Relaxed structures: Fe9Ge

In Fe9Ge, the spins of the Fe atoms were started parallel, alternating in sign from one plane of Fe to the next, or absent. The atoms, the lattice and the sizes of the moments relaxed in each state.

Fe9Ge (C2/m), spins ferromagnetic, relaxed in PBEsol (GPAW):
{"group": "C2/m", "cell": {"a": 11.985, "b": 3.987, "c": 4.892, "beta": 105.78}, "sites": [["Fe", "2a", 0, 0, 0], ["Fe", "4i", 0.0999, 0.5, 0.8964], ["Fe", "4i", 0.1032, 0.5, 0.3972], ["Fe", "4i", 0.1993, 0, 0.301], ["Fe", "4i", 0.2025, 0, 0.8056], ["Ge", "2c", 0, 0, 0.5]]}

Fe9Ge (C2/m), no spin, relaxed in PBEsol (GPAW) (doubtful: the cells may differ in a second way, such as a distortion that only some of them made, so their differences needn't come from the stated change):
{"group": "C2/m", "cell": {"a": 12.489, "b": 3.751, "c": 4.853, "beta": 112.86}, "sites": [["Fe", "2a", 0, 0, 0], ["Fe", "4i", 0.1137, 0.5, 0.3529], ["Fe", "4i", 0.1138, 0.5, 0.8746], ["Fe", "4i", 0.2003, 0, 0.7002], ["Fe", "4i", 0.2009, 0, 0.2009], ["Ge", "2c", 0, 0, 0.5]]}
